Relaxed surfaces of Lu2Ir5FeB2 (P4/mbm)

Miller indices refer to the conventional cell with roughly a = 9.4 Å, c = 3.1 Å. A slab's termination, or an adsorbate's site, needn't be the most stable one. Unless it was free, the lattice is the bulk crystal's, which may come from another functional.

A (110) slab (8 B, 4 Fe, 20 Ir and 8 Lu atoms, net moment 16.4 μB), relaxed in r2SCAN:
40
Lattice="3.1051 0 0 0 13.3743 0 0 0 28.6143" pbc="T T F"
Fe 0 0.159 7.871
Lu 0 9.882 8.619
Ir 1.553 2.056 8.667
Ir 1.553 4.956 8.84
B 0 3.57 8.888
Ir 1.553 12.294 9.449
Ir 1.553 7.561 9.562
Lu 0 0.983 10.941
B 0 8.308 10.859
Ir 1.553 9.992 10.911
B 0 11.637 10.939
Ir 1.553 3.346 11.023
Lu 0 5.681 11.114
Ir 1.553 12.35 12.345
Ir 1.553 7.695 12.437
B 0 3.312 12.561
Ir 1.553 1.876 13.321
Lu 0 9.996 13.305
Ir 1.553 4.741 13.399
Fe 0 6.665 14.333
Fe 0 13.352 14.281
Ir 1.553 11.428 15.215
Lu 0 3.309 15.309
Ir 1.553 8.563 15.293
B 0 9.999 16.053
Ir 1.553 1.007 16.177
Ir 1.553 5.663 16.269
Lu 0 12.369 17.5
Ir 1.553 10.033 17.591
Ir 1.553 3.305 17.703
B 0 4.95 17.675
Lu 0 7.67 17.673
B 0 1.621 17.755
Ir 1.553 0.874 19.052
Ir 1.553 5.607 19.165
B 0 10.258 19.726
Ir 1.553 11.643 19.775
Ir 1.553 8.744 19.947
Lu 0 3.195 19.996
Fe 0 6.846 20.743

A (110) slab (8 B, 4 Fe, 20 Ir and 8 Lu atoms, net moment 17 μB), relaxed in r2SCAN with the first 14 atoms held:
40
Lattice="3.1051 0 0 0 13.3743 0 0 0 27.6367" pbc="T T F"
Ir 1.553 0.997 12.397
Ir 1.553 5.69 12.397
B 0 10.031 12.61
Lu 0 3.344 13.33
Ir 1.553 8.597 13.31
Ir 1.553 11.464 13.31
Fe 0 0 14.307
Fe 0 6.687 14.307
Ir 1.553 1.91 15.304
Ir 1.553 4.777 15.304
Lu 0 10.031 15.285
B 0 3.344 16.004
Ir 1.553 7.684 16.217
Ir 1.553 12.377 16.217
Fe 0 6.75 7.812
Fe 0 13.312 7.812
Lu 0 3.344 8.622
Ir 1.553 8.588 8.694
Ir 1.553 11.474 8.694
B 0 10.031 9.125
Ir 1.553 1.036 9.492
Ir 1.553 5.651 9.492
Ir 1.553 3.344 10.936
B 0 1.698 10.992
B 0 4.989 10.992
Lu 0 7.685 10.977
Ir 1.553 10.031 10.983
Lu 0 12.377 10.977
Lu 0 0.998 17.62
Ir 1.553 3.344 17.601
Lu 0 5.689 17.62
Ir 1.553 10.031 17.689
B 0 8.344 17.784
B 0 11.718 17.784
Ir 1.553 7.611 19.091
Ir 1.553 12.451 19.091
Ir 1.553 1.871 19.829
B 0 3.344 19.763
Ir 1.553 4.816 19.829
Lu 0 10.031 19.976

A (111) slab (16 B, 8 Fe, 40 Ir and 16 Lu atoms, net moment 34.1 μB), relaxed in r2SCAN with the first 30 atoms held:
80
Lattice="9.9538 0 0 0.9686 9.9065 0 0 0 26.313" pbc="T T F"
Lu 6.427 1.315 11.26
Ir 1.087 2.332 11.452
Ir 7.888 5.808 11.452
B 2.418 6.707 11.563
Ir 3.653 0.735 11.836
Ir 6.548 8.517 11.836
B 9.123 1.537 12.256
B 6.91 3.977 12.256
Lu 5.113 5.958 12.256
Lu 1.934 9.463 12.256
Ir 2.427 4.779 12.676
Ir 10.454 6.903 12.676
B 4.63 8.714 12.95
Ir 4.993 3.182 13.06
Ir 9.114 9.613 13.06
Lu 9.606 4.199 13.253
Fe 2.555 2.318 13.664
Ir 7.532 2.318 13.664
Ir 3.04 7.271 13.664
Fe 8.017 7.271 13.664
Lu 5.458 0.437 14.076
Ir 10.072 1.453 14.268
Ir 6.919 4.929 14.268
B 1.449 5.828 14.379
Ir 5.579 7.639 14.652
Ir 3.653 9.763 14.652
B 8.154 0.659 15.072
B 5.942 3.098 15.072
Lu 4.145 5.079 15.072
Lu 0.966 8.584 15.072
Lu 1.577 5.944 7.584
Fe 4.355 3.927 8.234
Ir 9.501 4.103 8.199
Fe 9.793 8.905 8.234
Lu 7.41 2.207 8.346
Ir 4.917 8.974 8.342
Ir 2.041 3.307 8.834
Ir 8.951 6.663 8.834
B 3.427 7.622 8.78
Ir 4.668 1.658 9.132
Ir 7.565 9.438 9.132
Lu 1.875 0.508 9.212
Lu 6.149 6.77 9.212
B 10.067 2.429 9.372
B 7.89 4.829 9.372
Ir 3.406 5.704 9.797
Ir 1.516 7.788 9.797
Ir 9.15 0.613 10.197
Ir 5.993 4.094 10.197
B 5.617 9.609 10.164
Lu 0.636 5.091 10.486
Fe 3.532 3.19 10.881
Ir 8.462 3.161 10.87
Ir 4.002 8.143 10.886
Fe 8.98 8.158 10.881
Ir 1.466 3.917 15.443
Ir 9.502 6.031 15.443
Ir 3.99 2.302 15.786
B 3.721 7.889 15.751
Ir 8.14 8.7 15.786
Lu 8.559 3.249 16.218
Fe 1.533 1.476 16.425
Fe 7.079 6.335 16.425
Ir 2.054 6.377 16.498
Ir 6.511 1.392 16.569
Ir 9.102 0.474 16.988
Ir 5.85 4.059 16.988
Lu 5.49 9.494 17.227
B 0.565 5.026 17.267
Ir 4.677 6.728 17.316
Ir 2.659 8.954 17.316
B 4.945 2.293 17.791
B 8.225 9.652 17.791
Ir 0.61 3.143 18.068
Lu 3.14 4.311 18.107
Ir 8.648 5.254 18.068
Lu 10.058 7.659 18.107
Ir 3.103 1.628 18.324
B 2.99 7.226 18.283
Ir 7.383 7.883 18.324

A (101) slab (16 B, 8 Fe, 40 Ir and 16 Lu atoms, net moment 35 μB), relaxed in r2SCAN:
80
Lattice="9.4571 0 0 0 9.9538 0 0 0 26.8479" pbc="T T F"
Lu 3.041 2.611 7.725
Ir 4.134 7.88 7.97
B 5.948 2.335 8.194
Ir 9.43 5.957 8.45
Ir 6.77 6.578 8.362
Fe 9.445 1.17 8.497
Lu 6.405 9.315 8.549
Ir 2.75 5.33 8.654
B 3.635 9.723 8.658
Lu 1.596 8.06 8.946
Ir 5.265 4.009 9.038
Ir 0.785 3.397 9.129
B 8.31 7.568 9.296
Ir 4.69 1.382 9.622
Ir 7.367 1.997 9.583
Ir 2.08 0.783 9.826
Fe 4.732 6.408 9.841
B 1.208 5.368 10.061
Lu 7.805 4.709 10.153
Ir 8.77 9.432 10.28
Ir 4.069 8.86 10.632
Lu 3.031 3.479 10.744
B 5.845 3.058 10.915
Ir 6.776 7.546 11.034
Fe 0.036 1.965 11.211
Ir -0.001 6.936 11.19
Ir 2.678 6.342 11.463
B 3.56 0.824 11.595
Lu 6.362 0.326 11.697
Ir 5.371 4.96 11.903
Ir 0.658 4.399 12.059
Lu 1.643 9.014 12.1
B 8.287 8.529 12.271
Ir 7.393 3.002 12.48
Ir 4.724 2.407 12.72
Fe 4.737 7.404 12.712
Ir 2.062 1.802 12.912
B 1.166 6.313 13.011
Lu 7.787 5.793 13.156
Ir 8.791 0.477 13.3
Ir 4.062 9.827 13.548
Lu 3.059 4.511 13.692
B 5.894 3.992 13.837
Ir 6.79 8.502 13.935
Fe 0.009 2.9 14.135
Ir 9.453 7.898 14.128
Ir 2.665 7.303 14.368
B 3.558 1.776 14.577
Lu 6.372 1.29 14.748
Ir 5.386 5.906 14.789
Ir 0.642 5.344 14.945
Lu 1.633 0.024 15.151
B 8.289 9.48 15.253
Ir 7.406 3.962 15.385
Fe 4.765 8.339 15.637
Ir 4.728 3.368 15.658
Ir 2.047 2.758 15.814
B 1.116 7.246 15.933
Lu 7.76 6.825 16.104
Ir 8.798 1.444 16.216
Ir 4.041 0.873 16.568
Lu 3.076 5.595 16.694
B 5.937 4.937 16.787
Fe 0.003 3.896 17.007
Ir 6.808 9.522 17.021
Ir 9.418 8.922 17.226
Ir 2.639 8.307 17.265
B 3.582 2.736 17.552
Ir 5.513 6.907 17.719
Ir 0.537 6.295 17.81
Lu 6.325 2.244 17.902
B 8.364 0.581 18.19
Ir 7.479 4.974 18.194
Lu 1.677 0.989 18.299
Ir 4.702 4.348 18.398
Fe 4.716 9.134 18.351
Ir 2.041 3.726 18.486
B 1.219 7.969 18.654
Ir 8.862 2.424 18.878
Lu 7.77 7.693 19.123

A (100) slab (8 B, 4 Fe, 20 Ir and 8 Lu atoms, net moment 18.1 μB), relaxed in r2SCAN with the first 20 atoms held:
40
Lattice="3.1051 0 0 0 9.4571 0 0 0 33.6455" pbc="T T F"
Lu 0 1.673 12.349
Ir 1.553 4.083 12.731
Ir 1.553 8.812 13.348
Lu 0 6.402 13.731
B 0 3.564 14.24
Ir 1.553 2.056 14.759
Fe 0 0 15.404
Ir 1.553 4.729 15.404
Ir 1.553 7.401 16.049
B 0 5.893 16.568
Lu 0 3.056 17.077
Ir 1.553 0.645 17.46
Ir 1.553 5.374 18.077
Lu 0 7.784 18.46
B 0 1.164 18.968
Ir 1.553 2.673 19.487
Ir 1.553 0 20.133
Fe 0 4.729 20.133
Ir 1.553 6.784 20.778
B 0 8.293 21.297
Lu 0 3.299 7.748
Ir 1.553 0.825 8.047
Ir 1.553 5.358 8.79
Lu 0 7.743 8.834
B 0 1.19 9.451
Ir 1.553 2.688 10.126
Ir 1.553 9.433 10.646
Fe 0 4.757 10.685
Ir 1.553 6.797 11.335
B 0 8.3 11.805
Lu 0 1.68 21.816
Ir 1.553 4.064 22.215
Ir 1.553 8.797 22.808
Lu 0 6.31 23.112
B 0 3.489 23.835
Ir 1.553 2.018 24.153
Fe 0 0.045 24.842
Ir 1.553 4.693 24.941
Ir 1.553 7.402 25.324
B 0 6.073 25.626

A (210) slab (12 B, 6 Fe, 30 Ir and 12 Lu atoms, net moment 26.5 μB), relaxed in r2SCAN with the first 20 atoms held:
60
Lattice="3.1051 0 0 0 21.1466 0 0 0 27.1797" pbc="T T F"
Lu 0 12.558 11.849
Lu 0 0.748 12.468
Fe 0 4.229 12.598
Ir 1.553 10.231 12.585
Ir 1.553 14.803 12.598
Ir 1.553 19.374 12.61
Lu 0 7.71 12.727
Lu 0 17.047 13.346
Ir 1.553 2.679 14.094
Ir 1.553 5.726 14.148
B 0 14.282 14.16
B 0 19.585 14.191
Ir 1.553 12.701 14.37
Ir 1.553 0 14.712
Fe 0 10.573 14.712
Ir 1.553 8.446 15.054
B 0 1.562 15.233
B 0 6.865 15.265
Ir 1.553 15.421 15.277
Ir 1.553 18.467 15.33
Lu 0 20.842 7.758
Lu 0 9.135 8.249
Ir 1.553 1.996 8.331
Ir 1.553 6.731 8.445
Lu 0 16.353 8.474
Ir 1.553 18.658 8.523
Fe 0 12.709 8.587
Lu 0 4.302 9.012
B 0 1.643 9.81
Ir 1.553 11.101 9.815
B 0 6.825 9.928
Ir 1.553 14.287 9.88
Ir 1.553 0.01 10.222
Ir 1.553 8.461 10.495
Fe 0 19.041 10.483
Ir 1.553 16.919 10.872
Ir 1.553 2.765 11.034
B 0 9.983 11.018
B 0 15.363 11.037
Ir 1.553 5.747 11.113
Lu 0 4.117 16.112
Lu 0 13.421 16.705
Ir 1.553 1.771 16.829
Ir 1.553 6.35 16.791
Ir 1.553 10.976 16.83
Fe 0 16.944 16.866
Lu 0 20.334 16.918
Lu 0 8.612 17.494
Ir 1.553 15.441 18.396
Ir 1.553 18.369 18.519
Ir 1.553 4.273 18.577
B 0 11.1 18.653
Fe 0 2.133 18.925
B 0 5.759 18.881
Ir 1.553 12.737 19
B 0 14.279 19.096
Ir 1.553 21.082 19.133
B 0 19.591 19.283
Ir 1.553 7.078 19.361
Ir 1.553 9.899 19.371

A (001) slab (16 B, 8 Fe, 40 Ir and 16 Lu atoms, net moment 35.1 μB), relaxed in r2SCAN with the first 40 atoms held:
80
Lattice="9.4571 0 0 0 9.4571 0 0 0 26.1077" pbc="T T F"
Fe 0 0 10.725
B 5.893 1.164 10.725
Lu 3.056 1.673 10.725
Lu 7.784 3.056 10.725
B 1.164 3.564 10.725
Fe 4.729 4.729 10.725
B 8.293 5.893 10.725
Lu 1.673 6.402 10.725
Lu 6.402 7.784 10.725
B 3.564 8.293 10.725
Ir 4.729 0 12.278
Ir 7.401 0.645 12.278
Ir 0.645 2.056 12.278
Ir 5.374 2.673 12.278
Ir 2.673 4.083 12.278
Ir 0 4.729 12.278
Ir 6.784 5.374 12.278
Ir 4.083 6.784 12.278
Ir 8.812 7.401 12.278
Ir 2.056 8.812 12.278
Fe 0 0 13.83
B 5.893 1.164 13.83
Lu 3.056 1.673 13.83
Lu 7.784 3.056 13.83
B 1.164 3.564 13.83
Fe 4.729 4.729 13.83
B 8.293 5.893 13.83
Lu 1.673 6.402 13.83
Lu 6.402 7.784 13.83
B 3.564 8.293 13.83
Ir 4.729 0 15.383
Ir 7.401 0.645 15.383
Ir 0.645 2.056 15.383
Ir 5.374 2.673 15.383
Ir 2.673 4.083 15.383
Ir 0 4.729 15.383
Ir 6.784 5.374 15.383
Ir 4.083 6.784 15.383
Ir 8.812 7.401 15.383
Ir 2.056 8.812 15.383
Lu 3.089 1.639 7.502
Lu 7.818 3.089 7.502
Lu 1.639 6.368 7.502
Lu 6.368 7.818 7.502
B 5.911 1.183 7.73
B 1.183 3.546 7.73
B 8.274 5.911 7.73
B 3.546 8.274 7.73
Fe 0 0 7.907
Fe 4.729 4.729 7.907
Ir 4.729 0 9.095
Ir 7.382 0.659 9.113
Ir 0.659 2.075 9.113
Ir 5.388 2.653 9.113
Ir 2.653 4.069 9.113
Ir 0 4.729 9.095
Ir 6.804 5.388 9.113
Ir 4.069 6.804 9.113
Ir 8.798 7.382 9.113
Ir 2.075 8.798 9.113
Fe 0 0 16.92
Fe 4.729 4.729 16.92
B 5.862 1.134 17.016
B 1.134 3.595 17.016
B 8.323 5.862 17.016
B 3.595 8.323 17.016
Lu 3.05 1.678 17.079
Lu 7.779 3.05 17.079
Lu 1.678 6.407 17.079
Lu 6.407 7.779 17.079
Ir 7.436 0.615 18.289
Ir 0.615 2.022 18.289
Ir 5.344 2.707 18.289
Ir 2.707 4.113 18.289
Ir 6.75 5.344 18.289
Ir 4.113 6.75 18.289
Ir 8.842 7.436 18.289
Ir 2.022 8.842 18.289
Ir 4.729 0 18.418
Ir 0 4.729 18.418

A (310) slab (16 B, 8 Fe, 40 Ir and 16 Lu atoms, net moment 35.7 μB), relaxed in r2SCAN with the first 29 atoms held:
80
Lattice="3.1051 0 0 0 29.9059 0 0 0 26.803" pbc="T T F"
Lu 0 6.418 11.269
B 0 26.938 11.407
Ir 1.553 8.934 11.485
Ir 1.553 1.245 11.911
Ir 1.553 22.662 11.893
Ir 1.553 13.458 12.144
Ir 1.553 28.411 12.144
Ir 1.553 4.253 12.394
Ir 1.553 25.671 12.377
Ir 1.553 17.981 12.803
B 0 29.883 12.88
Lu 0 20.497 13.018
Lu 0 15.574 13.202
Fe 0 8.972 13.639
Ir 1.553 11.126 13.601
B 0 12.721 13.617
Fe 0 23.925 13.639
B 0 5.222 13.662
Ir 1.553 6.818 13.677
Lu 0 2.37 14.076
Lu 0 27.352 14.26
B 0 17.966 14.398
Ir 1.553 29.868 14.475
Ir 1.553 13.691 14.884
Ir 1.553 22.179 14.901
Ir 1.553 4.486 15.134
Ir 1.553 19.439 15.134
Ir 1.553 16.699 15.367
Ir 1.553 25.187 15.385
Fe 0 27.032 7.667
Ir 1.553 29.172 7.768
B 0 0.766 7.851
Fe 0 11.94 7.886
B 0 23.468 7.943
Ir 1.553 24.849 7.89
Lu 0 20.045 8.134
Lu 0 15.56 8.268
Ir 1.553 17.827 8.661
Ir 1.553 1.841 8.781
B 0 5.929 8.784
Ir 1.553 10.238 8.995
Ir 1.553 22.334 8.975
Ir 1.553 7.442 9.103
Ir 1.553 4.692 9.315
Ir 1.553 13.311 9.371
B 0 8.934 9.8
Ir 1.553 26.968 9.812
Lu 0 29.535 10.072
Lu 0 24.509 10.301
Fe 0 2.983 10.62
Ir 1.553 20.122 10.619
B 0 21.689 10.569
B 0 14.225 10.672
Ir 1.553 15.785 10.726
Fe 0 17.944 10.656
Lu 0 11.325 11.09
Ir 1.553 9.005 15.809
B 0 20.933 15.936
Lu 0 11.433 15.991
Lu 0 6.628 16.119
Fe 0 0.057 16.638
Ir 1.553 2.203 16.576
Fe 0 14.939 16.627
Ir 1.553 27.812 16.583
B 0 3.833 16.73
B 0 26.132 16.767
Lu 0 23.369 17.142
Lu 0 18.339 17.376
Ir 1.553 20.917 17.414
B 0 8.835 17.684
Ir 1.553 13.11 17.836
Ir 1.553 4.796 17.851
Ir 1.553 16.129 18.1
Ir 1.553 7.529 18.197
Ir 1.553 10.396 18.202
Ir 1.553 25.562 18.164
B 0 11.923 18.478
Ir 1.553 0.179 18.639
Lu 0 2.481 18.994
Lu 0 27.791 19.045
